Relaxed structures: P-3m1 PtSe2(0001) on P42/mnm CoGa3(100)

10 cells of PtSe2(0001) on 3 of CoGa3(100), with [1-100] along [001]; the film is strained by −0.9% and −1.7% in the plane and +2.1% along its normal. The learned potential PET-MAD placed the film on the substrate, for up to three pairs of terminations. DFT then relaxed up to 6 Å on each side of the interface, with the rest of the substrate held and the rest of the film rigid, and the same atoms of each slab alone.

The interface (24 Co, 72 Ga, 30 Pt and 60 Se atoms), relaxed in r2SCAN+rVV10:
186
Lattice="0 6.3547 0 -18.4826 0 0 0 0 40.96" pbc="T T F"
Ga -15.454 3.172 6.807
Ga -9.293 3.172 6.807
Ga -3.133 3.172 6.807
Ga -15.225 0.029 6.984
Ga -9.064 0.029 6.984
Ga -2.903 0.029 6.984
Ga -17.555 1.476 7.96
Ga -11.394 1.476 7.96
Ga -5.233 1.476 7.96
Ga -17.564 4.862 7.954
Ga -11.403 4.862 7.954
Ga -5.242 4.862 7.954
Co -13.201 6.353 8.143
Co -7.04 6.353 8.143
Co -0.879 6.353 8.143
Ga -14.48 1.695 9.088
Ga -8.319 1.695 9.088
Ga -2.158 1.695 9.088
Ga -14.484 4.654 9.072
Ga -8.323 4.654 9.072
Ga -2.162 4.654 9.072
Co -16.393 3.175 9.223
Co -10.232 3.175 9.223
Co -4.072 3.175 9.223
Ga -12.355 3.181 10.132
Ga -6.194 3.181 10.132
Ga -0.033 3.181 10.132
Ga -12.347 6.352 10.209
Ga -6.186 6.352 10.209
Ga -0.025 6.352 10.209
Ga -16.352 1.645 11.085
Ga -10.191 1.645 11.085
Ga -4.03 1.645 11.085
Co -14.462 3.177 11.117
Co -8.301 3.177 11.117
Co -2.14 3.177 11.117
Ga -16.347 4.711 11.081
Ga -10.186 4.711 11.081
Ga -4.025 4.711 11.081
Co -17.527 0 12.289
Co -11.366 0 12.289
Co -5.205 0 12.289
Ga -13.255 1.55 12.312
Ga -7.094 1.55 12.312
Ga -0.933 1.55 12.312
Ga -13.255 4.804 12.312
Ga -7.094 4.804 12.312
Ga -0.933 4.804 12.312
Ga -15.402 0 13.245
Ga -9.241 0 13.245
Ga -3.08 0 13.245
Ga -15.402 3.177 13.245
Ga -9.241 3.177 13.245
Ga -3.08 3.177 13.245
Ga -17.523 1.535 14.171
Ga -11.346 1.536 14.189
Ga -5.209 1.551 14.208
Ga -17.521 4.811 14.168
Ga -11.336 4.793 14.172
Ga -5.203 4.803 14.21
Co -13.264 6.342 14.191
Co -0.964 6.353 14.239
Co -7.119 6.352 14.252
Ga -14.446 1.626 15.311
Co -16.329 3.169 15.348
Ga -14.449 4.706 15.319
Ga -8.324 1.623 15.443
Ga -2.175 1.62 15.435
Co -10.152 3.16 15.375
Co -4.002 3.17 15.41
Ga -2.196 4.747 15.441
Ga -8.358 4.748 15.453
Ga -18.444 3.183 16.212
Ga -12.064 6.311 16.242
Ga -12.218 3.194 16.309
Ga -5.931 6.349 16.31
Ga -18.287 6.351 16.279
Ga -6.09 3.197 16.38
Co -14.416 3.157 17.081
Co -8.3 3.19 17.254
Co -2.05 3.188 17.259
Ga -16.231 1.705 17.495
Ga -16.21 4.635 17.506
Ga -3.89 1.703 17.723
Ga -10.131 1.683 17.767
Ga -3.837 4.7 17.821
Ga -10.071 4.689 17.924
Ga -13.39 1.515 18.231
Ga -13.384 4.752 18.335
Ga -7.149 1.556 18.428
Ga -0.788 1.595 18.435
Co -17.498 6.341 18.407
Co -5.392 0.023 18.535
Ga -0.728 4.719 18.456
Ga -7.092 4.771 18.483
Co -11.732 6.341 18.489
Se -16.39 0.124 20.462
Se -18.088 3.311 20.643
Se -14.236 3.456 20.643
Se -12.273 0.135 20.727
Se -1.505 0.221 20.739
Se -5.117 0.132 20.811
Se -8.765 0.193 20.835
Se -10.614 3.328 20.82
Se -3.342 3.331 20.825
Se -6.893 3.359 20.862
Pt -14.306 1.226 21.841
Pt -16.208 4.397 21.909
Pt -18.059 1.199 22.024
Pt -12.461 4.391 22.124
Pt -1.423 4.37 22.06
Pt -10.601 1.232 22.202
Pt -6.932 1.207 22.208
Pt -3.285 1.226 22.171
Pt -8.779 4.398 22.167
Pt -5.093 4.389 22.226
Se -16.144 2.228 23.213
Se -14.404 5.513 23.232
Se -18.009 5.416 23.308
Se -12.551 2.222 23.39
Se -1.381 2.27 23.429
Se -8.767 2.302 23.535
Se -10.627 5.444 23.487
Se -6.955 5.456 23.521
Se -3.201 5.451 23.463
Se -5.109 2.257 23.557
Se -16.186 0.155 26.155
Se -12.489 0.155 26.155
Se -8.793 0.155 26.155
Se -5.096 0.155 26.155
Se -1.4 0.155 26.155
Se -18.034 3.332 26.155
Se -14.338 3.332 26.155
Se -10.641 3.332 26.155
Se -6.944 3.332 26.155
Se -3.248 3.332 26.155
Pt -18.034 1.208 27.486
Pt -14.338 1.208 27.486
Pt -10.641 1.208 27.486
Pt -6.945 1.208 27.486
Pt -3.248 1.208 27.486
Pt -16.186 4.386 27.486
Pt -12.489 4.386 27.486
Pt -8.793 4.386 27.486
Pt -5.096 4.386 27.486
Pt -1.4 4.386 27.486
Se -16.186 2.262 28.817
Se -12.49 2.262 28.817
Se -8.793 2.262 28.817
Se -5.096 2.262 28.817
Se -1.4 2.262 28.817
Se -18.034 5.439 28.817
Se -14.338 5.439 28.817
Se -10.641 5.439 28.817
Se -6.945 5.439 28.817
Se -3.248 5.439 28.817
Se -16.182 0.127 31.554
Se -12.486 0.127 31.554
Se -8.789 0.127 31.554
Se -5.093 0.127 31.554
Se -1.396 0.127 31.554
Se -18.031 3.305 31.554
Se -14.334 3.305 31.554
Se -10.637 3.305 31.554
Se -6.941 3.305 31.554
Se -3.244 3.305 31.554
Pt -18.028 1.18 32.866
Pt -14.332 1.18 32.866
Pt -10.635 1.18 32.866
Pt -6.939 1.18 32.866
Pt -3.242 1.18 32.866
Pt -16.18 4.358 32.866
Pt -12.483 4.358 32.866
Pt -8.787 4.358 32.866
Pt -5.09 4.358 32.866
Pt -1.394 4.358 32.866
Se -16.18 2.235 34.2
Se -12.483 2.235 34.2
Se -8.787 2.235 34.2
Se -5.09 2.235 34.2
Se -1.394 2.235 34.2
Se -18.028 5.412 34.2
Se -14.332 5.412 34.2
Se -10.635 5.412 34.2
Se -6.939 5.412 34.2
Se -3.242 5.412 34.2

The strained slab of P-3m1 PtSe2(0001) alone (30 Pt and 60 Se atoms), relaxed in r2SCAN+rVV10:
90
Lattice="0 6.3547 0 -18.4826 0 0 0 0 26.88" pbc="T T F"
Se -16.213 0.147 6.724
Se -12.515 0.146 6.723
Se -8.82 0.146 6.724
Se -5.123 0.146 6.724
Se -1.427 0.146 6.724
Se -18.062 3.324 6.724
Se -14.364 3.323 6.724
Se -10.667 3.324 6.724
Se -6.971 3.323 6.723
Se -3.275 3.324 6.724
Pt -18.062 1.2 8.06
Pt -14.365 1.2 8.06
Pt -10.667 1.201 8.061
Pt -6.971 1.2 8.06
Pt -3.276 1.2 8.061
Pt -16.213 4.378 8.06
Pt -12.516 4.378 8.06
Pt -8.819 4.378 8.061
Pt -5.124 4.378 8.06
Pt -1.427 4.378 8.061
Se -16.213 2.253 9.374
Se -12.517 2.253 9.374
Se -8.82 2.253 9.375
Se -5.124 2.253 9.375
Se -1.428 2.253 9.375
Se -18.062 5.431 9.375
Se -14.365 5.43 9.375
Se -10.668 5.431 9.375
Se -6.972 5.431 9.376
Se -3.276 5.431 9.376
Se -16.213 0.127 12.112
Se -12.517 0.127 12.112
Se -8.82 0.127 12.112
Se -5.124 0.127 12.112
Se -1.427 0.127 12.112
Se -18.062 3.305 12.112
Se -14.365 3.305 12.112
Se -10.669 3.305 12.112
Se -6.972 3.305 12.112
Se -3.276 3.305 12.112
Pt -18.062 1.181 13.442
Pt -14.365 1.181 13.442
Pt -10.669 1.181 13.442
Pt -6.972 1.181 13.442
Pt -3.276 1.181 13.442
Pt -16.214 4.358 13.442
Pt -12.517 4.358 13.442
Pt -8.821 4.358 13.442
Pt -5.124 4.358 13.442
Pt -1.427 4.358 13.442
Se -16.214 2.235 14.773
Se -12.517 2.235 14.773
Se -8.821 2.235 14.773
Se -5.124 2.235 14.773
Se -1.428 2.235 14.773
Se -18.062 5.412 14.773
Se -14.365 5.412 14.773
Se -10.669 5.412 14.773
Se -6.972 5.412 14.773
Se -3.276 5.412 14.773
Se -16.21 0.1 17.51
Se -12.513 0.1 17.51
Se -8.817 0.1 17.51
Se -5.12 0.1 17.51
Se -1.424 0.1 17.51
Se -18.058 3.277 17.51
Se -14.362 3.277 17.51
Se -10.665 3.277 17.51
Se -6.969 3.277 17.51
Se -3.272 3.277 17.51
Pt -18.056 1.153 18.822
Pt -14.359 1.153 18.822
Pt -10.663 1.153 18.822
Pt -6.966 1.153 18.822
Pt -3.27 1.153 18.822
Pt -16.207 4.33 18.822
Pt -12.511 4.33 18.822
Pt -8.815 4.33 18.822
Pt -5.118 4.33 18.822
Pt -1.421 4.33 18.822
Se -16.207 2.207 20.157
Se -12.511 2.207 20.157
Se -8.814 2.207 20.157
Se -5.118 2.207 20.157
Se -1.421 2.207 20.157
Se -18.056 5.384 20.157
Se -14.359 5.384 20.157
Se -10.663 5.384 20.157
Se -6.966 5.384 20.157
Se -3.27 5.384 20.157

The interface (24 Co, 72 Ga, 30 Pt and 60 Se atoms), relaxed in r2SCAN+rVV10:
186
Lattice="0 6.3547 0 -18.4826 0 0 0 0 40.32" pbc="T T F"
Ga -15.263 0.008 6.552
Ga -9.102 0.008 6.552
Ga -2.941 0.008 6.552
Ga -17.51 1.493 7.469
Ga -11.349 1.493 7.469
Ga -5.188 1.493 7.469
Ga -17.516 4.848 7.466
Ga -11.355 4.848 7.466
Ga -5.194 4.848 7.466
Co -13.177 6.353 7.598
Co -7.016 6.353 7.598
Co -0.855 6.353 7.598
Ga -14.509 4.611 8.448
Ga -8.348 4.611 8.448
Ga -2.187 4.611 8.448
Ga -14.506 1.74 8.454
Ga -8.345 1.74 8.454
Ga -2.184 1.74 8.454
Co -16.402 3.175 8.729
Co -10.242 3.175 8.729
Co -4.081 3.175 8.729
Ga -12.366 3.18 9.608
Ga -6.205 3.18 9.608
Ga -0.045 3.18 9.608
Ga -12.383 6.354 9.685
Ga -6.222 6.354 9.685
Ga -0.061 6.354 9.685
Ga -16.337 1.627 10.555
Ga -10.176 1.627 10.555
Ga -4.015 1.627 10.555
Co -14.463 3.177 10.575
Co -8.302 3.177 10.575
Co -2.141 3.177 10.575
Ga -16.332 4.729 10.55
Ga -10.171 4.729 10.55
Ga -4.01 4.729 10.55
Co -17.523 0 11.772
Co -11.363 0 11.772
Co -5.202 0 11.772
Ga -13.283 1.537 11.764
Ga -7.122 1.537 11.764
Ga -0.961 1.537 11.764
Ga -13.284 4.819 11.762
Ga -7.123 4.819 11.762
Ga -0.963 4.819 11.762
Ga -15.402 0 12.7
Ga -9.241 0 12.7
Ga -3.08 0 12.7
Ga -15.402 3.177 12.7
Ga -9.241 3.177 12.7
Ga -3.08 3.177 12.7
Co -13.269 0.009 13.649
Ga -11.408 1.558 13.641
Ga -5.199 4.774 13.612
Co -7.095 6.322 13.621
Co -0.97 0.01 13.681
Ga -17.519 1.516 13.73
Ga -5.23 1.526 13.691
Ga -17.567 4.825 13.678
Ga -11.36 4.841 13.691
Ga -8.063 1.826 14.673
Ga -14.254 4.519 14.727
Co -10.175 3.152 14.793
Co -4.016 3.172 14.84
Ga -2.099 1.686 14.876
Co -16.316 3.225 14.85
Ga -8.481 4.887 14.905
Ga -14.665 1.459 15.006
Ga -2.294 4.819 14.968
Ga -12.407 0.106 15.805
Ga -18.415 3.221 15.833
Ga -6.111 3.333 15.836
Ga -6.139 6.114 15.751
Ga -12.222 3.147 15.856
Ga -0.135 6.231 15.869
Ga -16.102 5.547 16.138
Ga -9.92 1.049 16.207
Ga -4.181 1.347 16.43
Co -8.355 3.125 16.657
Co -2.118 3.167 16.801
Co -14.41 3.298 16.788
Ga -10.148 4.714 16.931
Ga -16.283 1.771 17.122
Ga -3.917 4.71 17.285
Ga -7.168 1.553 17.746
Co -11.392 0.162 17.886
Ga -0.682 1.634 17.92
Ga -7.254 4.742 17.933
Co -5.557 0.001 17.999
Ga -13.249 1.655 18.002
Ga -13.025 4.805 18.006
Co -17.635 6.242 18.048
Ga -0.907 4.694 18.117
Ga -10.102 2.381 18.339
Ga -16.05 4.295 18.264
Ga -3.294 1.96 18.625
Se -10.197 0.203 20.016
Se -11.851 3.376 20.19
Se -6.124 0.13 20.307
Se -13.825 0.254 20.343
Se -8.12 3.459 20.254
Se -17.446 0.142 20.403
Se -2.593 0.209 20.431
Se -4.417 3.292 20.457
Se -15.63 3.404 20.538
Se -0.743 3.359 20.484
Pt -8.129 1.26 21.494
Pt -10.034 4.464 21.546
Pt -11.874 1.256 21.593
Pt -13.729 4.45 21.746
Pt -15.605 1.232 21.794
Pt -4.438 1.209 21.843
Pt -0.774 1.216 21.832
Pt -6.33 4.396 21.759
Pt -2.624 4.352 21.843
Pt -17.434 4.416 21.863
Se -9.977 2.275 22.834
Se -11.831 5.499 22.918
Se -8.25 5.55 22.88
Se -6.38 2.227 23.017
Se -13.663 2.3 23.03
Se -4.48 5.42 23.116
Se -0.825 5.445 23.146
Se -15.574 5.512 23.136
Se -2.599 2.233 23.22
Se -17.436 2.264 23.18
Se -17.42 0.156 25.752
Se -13.723 0.156 25.752
Se -10.027 0.156 25.752
Se -6.33 0.156 25.752
Se -2.634 0.156 25.752
Se -15.572 3.334 25.752
Se -11.875 3.334 25.752
Se -8.179 3.334 25.752
Se -4.482 3.334 25.752
Se -0.786 3.334 25.752
Pt -15.572 1.21 27.082
Pt -11.875 1.21 27.082
Pt -8.179 1.21 27.082
Pt -4.482 1.21 27.082
Pt -0.786 1.21 27.082
Pt -17.42 4.387 27.082
Pt -13.724 4.387 27.082
Pt -10.027 4.387 27.082
Pt -6.331 4.387 27.082
Pt -2.634 4.387 27.082
Se -17.42 2.264 28.413
Se -13.724 2.264 28.413
Se -10.027 2.264 28.413
Se -6.331 2.264 28.413
Se -2.634 2.264 28.413
Se -15.572 5.441 28.413
Se -11.876 5.441 28.413
Se -8.179 5.441 28.413
Se -4.482 5.441 28.413
Se -0.786 5.441 28.413
Se -17.416 0.129 31.151
Se -13.72 0.129 31.151
Se -10.024 0.129 31.151
Se -6.327 0.129 31.151
Se -2.63 0.129 31.151
Se -15.568 3.306 31.151
Se -11.872 3.306 31.151
Se -8.175 3.306 31.151
Se -4.479 3.306 31.151
Se -0.782 3.306 31.151
Pt -15.566 1.182 32.463
Pt -11.869 1.182 32.463
Pt -8.173 1.182 32.463
Pt -4.476 1.182 32.463
Pt -0.78 1.182 32.463
Pt -17.414 4.359 32.463
Pt -13.718 4.359 32.463
Pt -10.021 4.359 32.463
Pt -6.325 4.359 32.463
Pt -2.628 4.359 32.463
Se -17.414 2.236 33.797
Se -13.717 2.236 33.797
Se -10.021 2.236 33.797
Se -6.324 2.236 33.797
Se -2.628 2.236 33.797
Se -15.566 5.413 33.797
Se -11.869 5.413 33.797
Se -8.173 5.413 33.797
Se -4.476 5.413 33.797
Se -0.78 5.413 33.797

The interface (24 Co, 72 Ga, 30 Pt and 60 Se atoms), relaxed in r2SCAN+rVV10:
186
Lattice="0 6.3547 0 -18.4826 0 0 0 0 40.32" pbc="T T F"
Ga -17.554 1.575 6.822
Ga -11.393 1.575 6.822
Ga -5.232 1.575 6.822
Ga -17.554 4.783 6.821
Ga -11.393 4.783 6.821
Ga -5.233 4.783 6.821
Co -13.058 0.004 6.922
Co -6.897 0.004 6.922
Co -0.736 0.004 6.922
Ga -14.587 1.667 7.575
Ga -8.426 1.667 7.575
Ga -2.265 1.667 7.575
Ga -14.588 4.695 7.577
Ga -8.427 4.695 7.577
Ga -2.267 4.695 7.577
Co -16.389 3.179 8.033
Co -10.228 3.179 8.033
Co -4.067 3.179 8.033
Ga -12.405 3.181 8.921
Ga -6.244 3.181 8.921
Ga -0.083 3.181 8.921
Ga -12.401 0 9.012
Ga -6.24 0 9.012
Ga -0.079 0 9.012
Ga -16.302 1.614 9.853
Ga -10.141 1.614 9.853
Ga -3.98 1.614 9.853
Co -14.475 3.176 9.904
Co -8.314 3.176 9.904
Co -2.153 3.176 9.904
Ga -16.297 4.742 9.852
Ga -10.136 4.742 9.852
Ga -3.975 4.742 9.852
Co -17.517 0 11.081
Co -11.356 0 11.081
Co -5.195 0 11.081
Ga -13.285 1.536 11.074
Ga -7.124 1.536 11.074
Ga -0.964 1.536 11.074
Ga -13.286 4.819 11.071
Ga -7.125 4.819 11.071
Ga -0.964 4.819 11.071
Ga -15.402 0 12.016
Ga -9.241 0 12.016
Ga -3.08 0 12.016
Ga -15.402 3.177 12.016
Ga -9.241 3.177 12.016
Ga -3.08 3.177 12.016
Ga -17.549 1.562 12.941
Ga -11.376 1.562 12.929
Ga -5.22 1.575 12.93
Ga -17.532 4.769 12.893
Ga -11.381 4.768 12.939
Ga -5.223 4.762 12.928
Co -13.273 6.347 12.982
Co -7.114 6.347 12.988
Co -0.961 6.351 12.965
Co -16.308 3.179 14.139
Ga -8.288 1.62 14.216
Ga -2.115 1.64 14.185
Ga -14.409 1.67 14.165
Co -10.154 3.148 14.167
Co -3.995 3.163 14.175
Ga -14.4 4.675 14.19
Ga -8.259 4.694 14.209
Ga -2.132 4.702 14.166
Ga -18.447 3.265 15.027
Ga -18.426 6.276 15.016
Ga -6.006 6.349 15.026
Ga -12.258 0.016 15.058
Ga -12.305 3.135 15.091
Ga -6.133 3.152 15.106
Ga -16.343 1.629 15.979
Co -14.386 3.136 16.134
Co -8.224 3.172 16.124
Co -2.025 3.175 16.072
Ga -4.021 4.625 16.112
Ga -16.288 4.668 16.076
Ga -10.202 4.659 16.054
Ga -10.214 1.734 16.182
Ga -3.938 1.721 16.229
Co -5.168 0.007 17.117
Ga -0.624 1.587 17.14
Co -17.512 6.328 17.06
Co -11.39 6.319 17.126
Ga -7.034 1.421 17.209
Ga -13.151 4.802 17.255
Ga -13.219 1.444 17.445
Ga -6.939 4.84 17.364
Ga -0.903 5.005 17.394
Ga -9.189 0.009 17.926
Ga -15.389 0 18.037
Ga -15.751 3.11 18.168
Ga -3.122 6.146 18.16
Ga -2.591 3.123 18.305
Ga -9.225 3.367 18.308
Se -16.646 1.322 20.065
Se -1.988 1.323 20.09
Se -0.082 4.445 20.1
Se -11.137 4.476 20.061
Se -5.641 1.214 20.166
Se -13.013 1.347 20.166
Se -9.319 1.357 20.156
Se -7.466 4.426 20.16
Se -3.775 4.406 20.177
Se -14.852 4.466 20.159
Pt -0.093 2.331 21.462
Pt -11.171 2.376 21.506
Pt -1.904 5.442 21.514
Pt -16.711 5.502 21.486
Pt -9.319 5.518 21.502
Pt -12.991 5.552 21.499
Pt -14.86 2.345 21.553
Pt -7.466 2.315 21.55
Pt -3.787 2.273 21.555
Pt -5.64 5.49 21.579
Se -14.894 0.206 22.835
Se -11.144 0.221 22.822
Se -0.07 0.197 22.765
Se -16.744 3.356 22.832
Se -9.33 3.398 22.846
Se -12.988 3.455 22.827
Se -3.739 0.135 22.853
Se -7.526 0.206 22.873
Se -1.927 3.29 22.861
Se -5.621 3.359 22.872
Se -16.719 1.235 25.52
Se -13.023 1.235 25.52
Se -9.326 1.235 25.52
Se -5.63 1.235 25.52
Se -1.933 1.235 25.52
Se -14.871 4.412 25.52
Se -11.174 4.412 25.52
Se -7.478 4.412 25.52
Se -3.781 4.412 25.52
Se -0.085 4.412 25.52
Pt -14.871 2.288 26.85
Pt -11.175 2.288 26.85
Pt -7.478 2.288 26.85
Pt -3.782 2.288 26.85
Pt -0.085 2.288 26.85
Pt -16.72 5.466 26.85
Pt -13.023 5.466 26.85
Pt -9.326 5.466 26.85
Pt -5.63 5.466 26.85
Pt -1.933 5.466 26.85
Se -14.871 0.165 28.181
Se -11.175 0.165 28.181
Se -7.478 0.165 28.181
Se -3.782 0.165 28.181
Se -0.085 0.165 28.181
Se -16.72 3.342 28.181
Se -13.023 3.342 28.181
Se -9.326 3.342 28.181
Se -5.63 3.342 28.181
Se -1.933 3.342 28.181
Se -16.716 1.207 30.918
Se -13.019 1.207 30.918
Se -9.323 1.207 30.918
Se -5.626 1.207 30.918
Se -1.93 1.207 30.918
Se -14.867 4.385 30.918
Se -11.171 4.385 30.918
Se -7.474 4.385 30.918
Se -3.778 4.385 30.918
Se -0.081 4.385 30.918
Pt -14.865 2.26 32.231
Pt -11.169 2.26 32.231
Pt -7.472 2.26 32.231
Pt -3.775 2.26 32.231
Pt -0.079 2.26 32.231
Pt -16.713 5.438 32.231
Pt -13.017 5.438 32.231
Pt -9.32 5.438 32.231
Pt -5.624 5.438 32.231
Pt -1.927 5.438 32.231
Se -14.865 0.137 33.565
Se -11.168 0.137 33.565
Se -7.472 0.137 33.565
Se -3.775 0.137 33.565
Se -0.079 0.137 33.565
Se -16.713 3.315 33.565
Se -13.017 3.315 33.565
Se -9.32 3.315 33.565
Se -5.624 3.315 33.565
Se -1.927 3.315 33.565
